Relaxed structures from a DFT study of these cases:
- C on O's site with added F near the interface of amorphous Al2O3 on amorphous InGaZnO4
- C on O's site near the interface of amorphous Al2O3 on amorphous InGaZnO4

They can include metastable forms and reference structures, such as a clean host or a free molecule. Learned potentials proposed many of the starting structures, and made any amorphous part.

A periodic cell (Al52CGa20In20O157Zn20, charge -2), relaxed in r2SCAN:
270
Lattice="11 0 0 0 11 0 0 0 25.6374" pbc="T T T"
O 7.588 9.482 0.195
O 0.301 9.914 0.214
Ga 8.304 3.76 0.307
In 2.569 3.942 0.483
O 5.715 7.18 0.646
Zn 6.986 0.257 0.704
Zn 3.577 0.536 0.691
In 9.424 9.089 1.042
Ga 5.692 5.29 1.073
O 8.964 5.337 1.085
In 3.581 7.51 1.078
O 1.393 7.717 1.122
O 5.837 3.22 1.16
In 10.951 6.142 1.183
O 3.837 5.384 1.281
O 3.08 2.203 1.633
O 9.089 2.666 1.59
Zn 10.991 2.885 1.641
O 3.347 9.798 1.575
O 0.402 0.961 1.723
Zn 1.469 9.639 1.842
O 0.94 4.464 2.16
O 5.804 0.286 2.324
O 8.777 10.62 2.412
O 9.636 7.546 2.522
Ga 5.787 2.116 2.57
O 6.384 5.53 2.85
Zn 8.437 5.817 2.962
Ga 10.354 0.296 3.074
O 4.281 7.68 3.08
Ga 2.823 2.023 3.431
Zn 8.851 2.874 3.501
O 0.382 9.722 3.479
In 4.256 9.864 3.487
O 1.036 6.708 3.674
O 7.162 2.08 3.797
O 4.577 2.673 3.883
Zn 4.973 4.69 3.981
Ga 1.314 4.864 3.967
Ga 10.72 7.972 3.972
O 2.876 0.345 4.118
In 7.364 10.919 4.117
O 9.368 4.549 4.236
O 1.589 2.994 4.336
Zn 2.86 7.102 4.275
In 6.025 7.307 4.288
O 6.024 9.372 4.425
O 10.087 1.465 4.462
O 3.181 5.171 4.554
O 7.927 6.866 4.978
Zn 1.582 10.186 5.036
O 2.937 8.827 5.111
O 8.758 10.054 5.444
Ga 5.668 2.419 5.515
O 6.157 4.216 5.519
Zn 0.097 2.959 5.654
O 10.639 8.116 5.769
O 6.518 0.87 5.908
O 0.828 4.918 5.885
In 8.29 4.957 5.964
O 5.016 6.813 6.098
In 2.758 4.072 6.409
In 9.748 0.549 6.467
O 4.097 2.342 6.592
In 8.638 8.228 6.577
O 0.809 10.751 6.727
Zn 0.264 6.533 6.761
In 3.845 8.284 6.934
O 9.668 2.655 6.995
Zn 2.683 0.938 7.102
O 1.45 2.538 7.167
Zn 5.635 5.392 7.345
O 4.091 10.399 7.297
O 9.383 6.292 7.392
O 1.714 7.684 7.619
In 6.309 10.81 7.65
O 7.393 4.425 7.784
O 6.997 8.8 7.77
Ga 0.784 9.299 7.903
O 3.98 4.52 8.047
O 8.389 0.418 8.103
In 8.038 2.547 8.506
O 6.028 1.871 8.648
Ga 4.369 2.711 8.567
O 10.076 9.05 8.618
In 0.178 3.056 8.784
Zn 8.49 5.51 9.025
O 4.155 8.326 9.043
O 3.272 1.175 9.111
O 5.906 6.119 9.221
Ga 3.832 10.225 9.206
O 1.915 9.769 9.366
O 10.904 1.117 9.527
Zn 2.239 7.619 9.592
O 9.371 3.796 9.656
In 6.279 8.149 9.652
O 5.653 10.378 9.787
In 9.321 10.89 9.942
O 1.632 3.93 9.965
Zn 1.596 0.528 10.13
Ga 9.945 7.907 10.139
O 8.287 7.063 10.226
Ga 4.659 5.295 10.28
O 4.477 3.427 10.388
O 0.46 6.948 10.376
Zn 6.084 1.219 10.55
O 8.038 1.461 10.571
O 3.177 6.411 10.765
Ga 2.801 3.04 11.149
O 9.794 9.377 11.309
In 1.128 5.363 11.572
O 2.167 1.418 11.704
In 9.137 2.788 11.732
O 3.382 9.331 11.865
O 5.438 5.905 11.951
Zn 7.502 6.258 11.956
Ga 4.228 7.481 11.989
O 5.892 8.47 11.974
O 5.261 1.177 12.249
O 10.912 3.679 12.189
O 8.15 4.537 12.419
Zn 5.014 10.303 12.425
O 2.683 4.256 12.505
O 10.167 1.082 12.797
Ga 0.98 1.27 13.086
Ga 9.81 8.938 13.107
O 8.331 7.749 13.181
Ga 2.291 9.079 13.349
Zn 4.186 4.821 13.42
O 3.275 7.298 13.534
O 0.551 8.255 13.469
Ga 5.927 2.162 13.63
O 7.838 2.185 13.732
O 0.541 5.597 13.697
Ga 6.725 8.415 13.759
Al 0.039 3.959 13.932
O 1.566 10.749 13.929
C 5.83 4.043 14.027
Al 7.879 4.083 14.109
O 6.293 10.16 14.069
O 1.025 2.573 14.368
O 9.514 9.944 14.599
Al 0.617 6.965 14.717
In 9.328 1.08 14.793
O 9.532 3.755 14.876
O 7.662 5.623 15.075
O 3.124 9.212 15.122
O 5.777 7.535 15.178
O 5.355 1.456 15.345
Al 3.647 7.487 15.36
Al 5.864 5.536 15.484
O 4.089 5.737 15.493
Al 6.227 10.938 15.643
O 10.213 7.271 15.717
Al 1.976 10.442 15.665
O 1.954 6.786 15.803
O 3.082 3.409 15.875
Al 1.43 2.534 16.131
Al 9.834 9.014 16.086
O 7.856 0.337 16.226
Al 2.506 5.071 16.169
Al 8.643 6.547 16.212
O 2.283 1.006 16.316
Al 4.62 2.743 16.392
O 0.725 4.263 16.385
O 8.18 8.321 16.392
O 0.486 9.699 16.393
O 10.577 1.861 16.509
Al 9.88 3.574 16.715
O 5.789 4.082 16.692
O 5.555 9.748 16.763
Al 6.483 8.162 16.905
O 8.098 2.84 17.248
O 9.012 5.136 17.256
O 4.011 7.697 17.325
O 6.8 6.363 17.36
Al 7.296 4.394 17.579
O 2.758 10.175 17.716
Al 7.921 1.181 17.776
O 4.337 1.931 17.926
O 2.605 5.231 17.934
Al 4.236 9.343 17.854
O 1.579 2.543 18.123
Al 1.008 9.585 18.096
Al 2.673 1.057 18.159
Al 2.783 6.904 18.357
Al 1.148 4.318 18.54
O 6.513 0.53 18.648
O 10.334 3.484 18.561
O 1.405 7.957 18.585
O 10.206 9.09 18.568
Al 10.915 1.779 18.674
O 6.713 8.485 18.706
O 9.335 0.814 18.771
O 0.877 0.187 18.87
O 0.128 5.755 18.89
Al 7.223 6.789 19.146
Al 9.473 5.037 19.212
O 7.47 4.733 19.329
Al 10.715 7.436 19.279
O 8.957 6.841 19.354
Al 5.15 1.511 19.471
O 4.571 9.364 19.648
Al 9.501 10.3 19.66
Al 6.403 9.965 19.781
O 3.377 0.891 19.896
O 3.482 6.771 19.977
O 1.861 4.261 20.326
O 5.968 6.391 20.353
O 0.451 1.896 20.49
O 6.009 2.798 20.457
O 8.011 10.148 20.506
Al 0.979 0.189 20.748
Al 6.179 4.622 20.766
Al 4.869 7.768 20.754
O 5.603 0.35 20.885
O 9.78 4.711 20.949
O 2.085 9.762 20.864
Al 2.957 5.467 21.034
O 0.129 7.476 21.009
Al 3.777 10.473 20.958
O 10.447 10.363 21.106
Al 1.313 3.02 21.457
O 6.22 8.771 21.477
O 4.387 4.564 21.612
Al 6.613 1.657 21.819
Al 0.08 5.777 21.807
Al 1.688 8.168 21.776
O 3.637 8.268 22.019
Al 7.608 9.612 22.14
O 8.278 2.335 22.247
O 1.854 6.28 22.157
O 7.2 4.851 22.295
Al 8.882 4.192 22.387
O 2.702 2.453 22.482
O 1.018 0.44 22.565
O 0.462 3.985 22.638
O 3.891 10.944 22.765
Al 4.153 3.369 22.9
Al 10.62 10.228 22.891
O 7.008 0.099 23.014
O 9.071 9.07 23.001
O 5.623 2.401 23.121
O 9.807 5.937 23.091
Al 2.489 0.863 23.314
O 0.777 8.838 23.276
O 5.035 6.43 23.587
Al 4.16 7.902 23.638
Al 6.588 5.751 23.702
Al 9.291 7.454 23.767
Al 5.37 10.824 23.751
Al 8.713 1.721 23.871
O 10.004 0.53 24.189
O 9.322 3.543 24.193
O 7.589 7.155 24.187
Al 0.105 3.949 24.328
O 5.372 9.116 24.252
O 4.06 3.473 24.667
O 2.84 8.036 24.761
O 2.173 0.555 24.976
Al 5.717 2.641 25.015
Al 1.056 8.383 25.013
O 6.698 4.598 25.084
O 5.21 0.812 25.225
O 7.511 1.954 25.174
O 0.994 5.165 25.209
O 10.274 7.662 25.229
Al 6.573 8.216 25.201
O 0.592 2.584 25.332
Al 0.461 0.748 25.498

A periodic cell (Al52CGa20In20O157Zn20), relaxed in r2SCAN:
270
Lattice="11 0 0 0 11 0 0 0 25.6374" pbc="T T T"
O 7.585 9.477 0.223
Ga 8.295 3.748 0.328
O 0.283 9.913 0.255
In 2.575 3.934 0.498
Zn 6.932 0.244 0.65
Zn 3.561 0.513 0.666
O 5.715 7.186 0.665
Ga 5.697 5.298 1.091
O 8.977 5.314 1.119
In 3.583 7.5 1.069
O 1.393 7.709 1.128
In 9.416 9.073 1.064
O 5.861 3.21 1.184
In 10.957 6.133 1.172
O 3.842 5.379 1.305
O 3.098 2.177 1.626
O 9.078 2.643 1.613
Zn 10.977 2.878 1.645
O 3.359 9.778 1.574
O 0.417 0.961 1.755
Zn 1.483 9.623 1.847
O 0.942 4.445 2.171
O 5.821 0.242 2.322
O 9.658 7.522 2.542
O 8.828 10.56 2.498
Ga 5.816 2.071 2.566
O 6.403 5.528 2.878
Zn 8.466 5.786 2.987
Ga 10.401 0.274 3.11
O 4.324 7.67 3.086
Ga 2.86 1.977 3.419
Zn 8.846 2.835 3.517
O 0.428 9.696 3.509
In 4.314 9.845 3.46
O 1.066 6.681 3.686
O 7.177 2.005 3.814
O 4.611 2.627 3.886
Zn 5.024 4.636 4.001
Ga 1.364 4.837 3.957
Ga 10.754 7.948 3.977
O 2.92 0.301 4.117
Zn 2.885 7.083 4.24
In 7.419 10.862 4.154
O 9.356 4.494 4.282
In 6.046 7.274 4.318
O 1.66 2.966 4.351
O 10.12 1.424 4.517
O 3.231 5.156 4.546
O 6.052 9.342 4.463
O 7.954 6.849 5.002
Zn 1.641 10.142 5.041
O 2.987 8.778 5.129
Ga 5.719 2.342 5.507
O 6.209 4.135 5.525
O 8.796 10.012 5.526
Zn 0.097 2.931 5.628
O 10.684 8.065 5.778
O 0.859 4.856 5.868
O 6.613 0.827 5.954
In 8.249 4.937 5.978
O 5.129 6.754 6.185
In 2.799 3.958 6.331
In 9.81 0.494 6.532
O 4.135 2.229 6.567
In 8.704 8.177 6.623
Zn 0.3 6.467 6.727
O 0.877 10.677 6.747
In 3.906 8.227 6.92
O 9.695 2.595 7.034
Zn 2.721 0.867 7.104
O 1.469 2.466 7.139
O 4.172 10.32 7.31
O 9.422 6.226 7.39
Zn 5.633 5.359 7.519
O 1.778 7.586 7.619
In 6.372 10.736 7.67
O 7.403 4.419 7.831
O 7.051 8.718 7.822
Ga 0.872 9.215 7.92
O 3.979 4.431 7.967
O 8.434 0.362 8.164
In 8.05 2.517 8.518
Ga 4.397 2.662 8.536
O 6.056 1.81 8.649
O 10.162 8.984 8.6
In 0.209 3.007 8.742
O 4.199 8.228 9.038
O 3.315 1.109 9.093
Zn 8.552 5.483 9.053
Ga 3.883 10.147 9.204
O 1.992 9.699 9.371
O 10.954 1.068 9.483
O 5.973 5.976 9.489
Zn 2.372 7.367 9.533
O 9.424 3.764 9.655
In 6.295 8.048 9.677
O 5.699 10.284 9.816
O 1.604 3.923 9.959
In 9.356 10.923 10.015
Zn 1.64 0.459 10.091
Ga 10.063 7.9 10.143
O 8.4 7.065 10.216
O 4.461 3.337 10.367
O 0.575 6.909 10.394
Zn 6.1 1.141 10.545
O 8.045 1.49 10.583
Ga 4.84 5.125 10.663
O 3.399 6.356 10.867
Ga 2.777 2.992 11.106
O 9.85 9.383 11.292
In 1.053 5.27 11.614
O 2.146 1.374 11.673
In 9.18 2.833 11.723
O 5.906 8.016 11.949
O 3.408 9.425 11.921
Zn 7.683 6.336 11.984
Ga 4.098 7.611 12.026
O 5.222 1.292 12.207
O 0.002 3.549 12.307
O 5.795 5.262 12.286
O 2.701 4.228 12.449
O 8.48 4.685 12.428
O 10.083 1.031 12.74
Zn 4.759 10.546 12.659
Ga 0.897 1.301 13.015
Ga 9.79 9.067 13.124
O 8.321 7.884 13.176
Ga 2.212 9.127 13.383
Ga 5.878 2.417 13.494
C 5.769 4.415 13.544
O 3.162 7.374 13.543
O 0.492 8.308 13.46
O 7.764 2.324 13.669
O 0.482 5.63 13.664
Ga 6.659 8.414 13.717
Zn 3.805 4.312 13.93
O 1.539 10.802 13.912
Al 7.911 4.191 14.014
O 6.17 10.166 13.988
Al 0.075 3.981 14.094
O 1.006 2.498 14.37
O 9.495 10.046 14.63
Al 0.548 7.005 14.693
In 9.262 1.182 14.763
O 9.478 3.703 14.887
O 7.64 5.673 15.025
O 5.726 7.55 15.133
O 3.117 9.285 15.116
O 5.324 1.583 15.204
Al 5.797 5.575 15.278
Al 3.58 7.538 15.366
O 4.007 5.779 15.486
Al 6.152 0.02 15.557
O 3.096 3.483 15.747
O 10.16 7.325 15.706
Al 1.961 10.509 15.662
O 1.882 6.859 15.796
Al 1.388 2.548 16.114
O 0.696 4.301 16.081
Al 9.813 9.072 16.1
O 7.764 0.453 16.156
Al 2.396 5.144 16.168
Al 8.581 6.61 16.209
O 2.317 1.072 16.306
Al 4.629 2.791 16.363
O 8.134 8.4 16.353
O 0.482 9.748 16.378
O 10.565 1.905 16.544
O 5.816 4.135 16.496
Al 9.803 3.596 16.721
O 5.516 9.807 16.699
Al 6.451 8.215 16.878
O 8.999 5.183 17.221
O 8.06 2.898 17.273
O 6.824 6.427 17.342
O 3.972 7.735 17.31
Al 7.251 4.482 17.517
O 2.748 10.228 17.7
Al 7.87 1.224 17.753
Al 4.223 9.388 17.837
O 4.343 2.026 17.902
O 2.507 5.259 17.918
Al 2.667 1.117 18.146
O 1.577 2.636 18.062
Al 1.001 9.632 18.081
Al 2.752 6.937 18.362
O 10.345 3.548 18.529
O 10.187 9.14 18.532
O 6.474 0.563 18.627
Al 10.883 1.814 18.614
O 1.386 8.004 18.587
O 9.3 0.846 18.73
Al 1.142 4.341 18.697
O 6.661 8.537 18.679
O 0.873 0.248 18.834
O 0.117 5.793 18.926
Al 7.201 6.843 19.132
Al 9.436 5.091 19.197
O 7.437 4.792 19.288
O 8.939 6.898 19.33
Al 10.696 7.487 19.279
Al 5.148 1.572 19.462
O 4.536 9.407 19.638
Al 9.47 10.34 19.636
Al 6.37 10.006 19.777
O 3.377 0.961 19.861
O 3.465 6.776 19.967
O 0.447 1.953 20.438
O 1.875 4.27 20.38
O 5.957 6.438 20.353
O 6.011 2.844 20.456
O 7.986 10.175 20.487
Al 0.951 0.239 20.722
Al 4.841 7.807 20.745
Al 6.178 4.668 20.768
O 5.583 0.401 20.874
O 9.751 4.755 20.932
O 2.073 9.822 20.86
Al 3.763 10.543 20.932
O 0.105 7.535 21.01
Al 2.953 5.507 21.078
O 10.425 10.407 21.08
Al 1.286 3.019 21.496
O 6.185 8.821 21.465
O 4.384 4.601 21.637
Al 6.61 1.696 21.82
Al 0.043 5.825 21.796
Al 1.668 8.215 21.779
O 3.603 8.261 22.018
Al 7.593 9.638 22.125
O 1.809 6.307 22.161
O 8.281 2.361 22.256
O 7.197 4.876 22.301
Al 8.89 4.22 22.395
O 0.983 0.515 22.537
O 2.689 2.484 22.512
O 0.391 3.98 22.641
O 3.87 10.967 22.748
Al 4.15 3.393 22.916
Al 10.6 10.266 22.873
O 6.994 0.121 23.003
O 9.057 9.094 22.986
O 5.619 2.425 23.128
O 9.784 5.963 23.087
Al 2.464 0.874 23.31
O 0.77 8.897 23.282
O 5.029 6.45 23.618
Al 4.146 7.918 23.638
Al 6.582 5.763 23.716
Al 5.353 10.838 23.727
Al 9.274 7.481 23.765
Al 8.71 1.738 23.878
O 9.996 0.537 24.2
O 9.309 3.556 24.228
O 7.581 7.171 24.199
Al 0.096 3.936 24.343
O 5.36 9.136 24.255
O 4.063 3.485 24.687
O 2.826 8.05 24.764
O 2.147 0.527 24.966
Al 5.715 2.654 25.023
Al 1.045 8.402 25.014
O 6.693 4.61 25.107
O 5.197 0.817 25.215
O 7.502 1.953 25.181
O 0.999 5.149 25.217
O 10.269 7.669 25.229
Al 6.558 8.226 25.205
O 0.587 2.573 25.351
Al 0.446 0.74 25.515

A periodic cell (Al52CGa20In20O157Zn20, charge +4), relaxed in r2SCAN:
270
Lattice="11 0 0 0 11 0 0 0 25.6374" pbc="T T T"
O 7.567 9.484 0.242
Ga 8.317 3.741 0.301
O 0.275 9.923 0.262
In 2.604 3.957 0.505
O 5.684 7.191 0.645
Zn 6.989 0.267 0.718
Zn 3.579 0.525 0.691
In 9.405 9.09 1.038
Ga 5.722 5.312 1.052
O 8.985 5.32 1.075
In 3.585 7.5 1.112
O 5.887 3.257 1.171
In 10.949 6.152 1.155
O 1.405 7.72 1.176
O 3.871 5.364 1.411
O 9.12 2.656 1.606
Zn 0.014 2.926 1.638
O 3.148 2.193 1.675
O 3.293 9.885 1.722
O 0.452 0.996 1.76
Zn 1.426 9.636 1.857
O 0.936 4.512 2.196
O 5.794 0.297 2.406
O 8.727 10.654 2.418
Ga 5.714 2.139 2.539
O 9.592 7.561 2.548
O 6.408 5.621 2.855
Zn 8.434 5.829 2.895
Ga 10.302 0.367 3.013
O 4.294 7.737 3.126
Ga 2.831 2.056 3.449
Zn 8.808 2.944 3.466
O 0.291 9.756 3.476
In 4.234 9.925 3.568
O 7.105 2.175 3.788
O 0.979 6.759 3.796
O 4.57 2.762 3.89
Zn 4.914 4.777 3.851
Ga 1.288 4.918 3.98
Ga 10.637 8.012 4.003
In 7.325 10.948 4.081
O 9.363 4.595 4.236
Zn 2.816 7.175 4.232
In 6.044 7.375 4.292
O 2.913 0.492 4.447
O 10.048 1.499 4.447
O 1.626 3.053 4.352
O 3.172 5.256 4.588
O 5.957 9.451 4.597
O 7.926 6.972 5.04
Zn 1.465 10.179 4.965
O 2.885 8.893 5.121
Ga 5.833 2.537 5.386
O 6.181 4.361 5.467
O 8.655 10.037 5.469
Zn 0.11 2.93 5.595
O 10.644 8.195 5.831
O 6.68 1.009 5.916
O 0.808 4.883 5.932
In 8.29 5.051 5.925
O 5.093 6.919 6.161
In 2.769 4.072 6.335
In 9.701 0.544 6.375
Zn 2.865 0.95 6.523
O 4.244 2.439 6.547
In 8.627 8.257 6.634
Zn 0.26 6.529 6.703
O 0.709 10.769 6.65
In 3.811 8.323 6.894
O 9.771 2.609 7.023
O 1.591 2.439 7.08
Zn 5.704 5.412 7.228
O 4.157 10.499 7.254
O 9.381 6.322 7.384
In 6.372 10.818 7.531
O 1.721 7.664 7.579
Ga 0.733 9.259 7.708
O 7.404 4.441 7.772
O 7.037 8.87 7.923
O 4.012 4.6 7.995
O 8.434 0.426 8.091
Ga 4.448 2.619 8.429
In 8.08 2.554 8.448
O 6.095 1.765 8.586
O 10.104 9.051 8.612
In 0.268 2.968 8.655
Zn 8.543 5.51 9
O 4.087 8.373 9.002
Ga 3.768 10.336 9.092
O 1.885 9.816 9.181
O 3.327 1.272 9.31
O 5.925 6.113 9.404
O 9.461 3.8 9.574
Zn 2.22 7.697 9.565
In 6.158 8.144 9.665
O 10.811 1.255 9.803
Ga 4.394 5.198 9.771
O 1.727 3.831 9.868
In 9.289 10.869 9.9
O 5.509 10.357 9.961
Zn 1.457 0.383 10.134
Ga 10.094 7.914 10.114
O 4.613 3.392 10.206
O 8.468 7.02 10.254
O 0.589 6.922 10.404
Zn 6.089 1.337 10.509
O 8.03 1.475 10.604
O 3.263 6.327 10.745
Ga 2.926 2.705 10.846
O 9.833 9.4 11.282
In 9.338 2.813 11.529
In 1.3 5.207 11.505
O 2.099 1.262 11.697
O 3.115 9.271 11.751
Zn 4.742 10.286 11.854
Zn 8.18 6.302 12.032
Ga 3.958 7.539 11.975
O 5.686 8.3 12.021
O 5.158 1.128 12.193
O 2.985 3.977 12.229
O 10.968 3.735 12.271
O 8.14 4.469 12.374
O 5.408 5.405 12.498
O 10.055 1.186 12.899
C 5.232 4.418 13.031
Ga 0.89 1.193 13.062
Ga 9.81 8.997 13.087
O 8.252 7.871 13.172
O 0.506 8.238 13.393
Ga 2.207 9.126 13.398
O 0.906 5.531 13.633
O 3.162 7.345 13.552
Ga 6.115 1.271 13.69
Ga 6.596 8.516 13.741
Zn 3.054 3.392 13.921
O 7.597 2.281 13.955
O 1.458 10.738 14.008
Al 0.163 4.002 14.062
Al 8.005 4.025 14.059
O 6.395 10.362 14.156
O 1.237 2.557 14.273
Al 0.689 6.936 14.608
O 9.499 9.939 14.599
O 9.566 3.807 14.825
In 9.277 1.037 14.871
O 7.402 5.478 14.931
O 3.138 9.25 15.105
O 5.763 7.643 15.2
O 5.334 1.414 15.409
Al 3.615 7.509 15.371
O 4.1 5.73 15.452
O 10.165 7.164 15.464
O 3.175 3.402 15.788
Al 5.796 5.739 15.829
O 1.933 6.825 15.813
Al 1.979 10.414 15.762
Al 6.223 10.926 15.893
O 0.76 4.247 16.043
Al 8.604 6.464 16.008
Al 9.862 8.915 16.017
Al 1.355 2.48 16.161
Al 2.475 5.123 16.151
O 7.886 0.289 16.323
O 2.289 1.021 16.33
O 10.572 1.894 16.362
O 8.217 8.222 16.352
O 0.466 9.623 16.418
Al 4.678 2.716 16.48
O 5.829 4.061 16.63
Al 9.841 3.561 16.702
O 5.521 9.693 16.85
Al 6.554 8.205 16.973
O 8.941 5.119 17.112
O 8.123 2.784 17.229
O 6.696 6.366 17.314
O 3.962 7.646 17.331
Al 7.319 4.31 17.59
O 2.725 10.147 17.677
Al 7.943 1.162 17.871
O 2.558 5.186 17.905
Al 4.176 9.275 17.915
O 4.303 1.959 17.982
O 1.546 2.586 18.081
Al 2.642 1.037 18.204
Al 0.971 9.563 18.151
Al 2.759 6.861 18.407
O 10.329 3.494 18.508
O 6.481 0.524 18.628
O 1.4 7.932 18.615
O 10.218 9.085 18.649
Al 1.196 4.309 18.719
O 6.786 8.466 18.734
O 9.375 0.827 18.819
Al 10.921 1.802 18.802
O 0.91 0.221 18.866
O 0.135 5.726 18.899
Al 7.239 6.758 19.179
O 7.497 4.723 19.299
Al 9.481 5.026 19.275
O 8.972 6.8 19.34
Al 10.718 7.418 19.326
Al 5.131 1.488 19.527
O 4.574 9.316 19.665
Al 9.5 10.294 19.72
Al 6.397 9.927 19.839
O 3.369 0.846 19.913
O 3.489 6.725 20.005
O 1.913 4.241 20.395
O 5.972 6.356 20.35
O 0.494 1.924 20.52
O 6.025 2.781 20.47
O 8.003 10.187 20.54
Al 1.007 0.19 20.784
Al 6.165 4.597 20.814
Al 4.88 7.731 20.799
O 5.602 0.326 20.9
O 2.07 9.74 20.862
O 9.809 4.68 20.983
O 0.125 7.447 21.049
Al 3.774 10.418 21.007
Al 2.985 5.47 21.127
O 10.462 10.393 21.139
Al 1.347 3.007 21.549
O 6.248 8.751 21.469
O 4.413 4.551 21.661
Al 6.634 1.639 21.848
Al 1.678 8.168 21.809
Al 0.093 5.77 21.88
O 3.644 8.298 22.03
O 1.869 6.295 22.213
Al 7.618 9.61 22.175
O 8.291 2.335 22.27
O 7.211 4.852 22.305
Al 8.886 4.184 22.424
O 2.731 2.447 22.543
O 1.038 0.463 22.583
O 0.497 4.006 22.681
O 3.902 10.937 22.794
Al 4.178 3.361 22.95
Al 10.63 10.242 22.924
O 7.02 0.101 23.039
O 9.088 9.077 23.026
O 9.8 5.923 23.131
O 5.636 2.378 23.153
O 0.793 8.857 23.307
Al 2.507 0.849 23.352
O 5.042 6.462 23.567
Al 6.594 5.773 23.7
Al 4.161 7.932 23.662
Al 9.295 7.455 23.786
Al 5.383 10.847 23.782
Al 8.73 1.713 23.889
O 10.03 0.538 24.224
O 9.35 3.529 24.222
O 7.593 7.172 24.209
O 5.378 9.138 24.268
Al 0.128 3.954 24.364
O 4.095 3.493 24.714
O 2.857 8.068 24.817
O 2.175 0.522 25.008
Al 5.748 2.654 25.032
Al 1.067 8.401 25.038
O 6.714 4.619 25.085
O 7.531 1.961 25.201
O 1.033 5.171 25.238
Al 6.566 8.227 25.209
O 5.233 0.819 25.28
O 10.289 7.664 25.253
O 0.644 2.597 25.369
Al 0.47 0.76 25.52
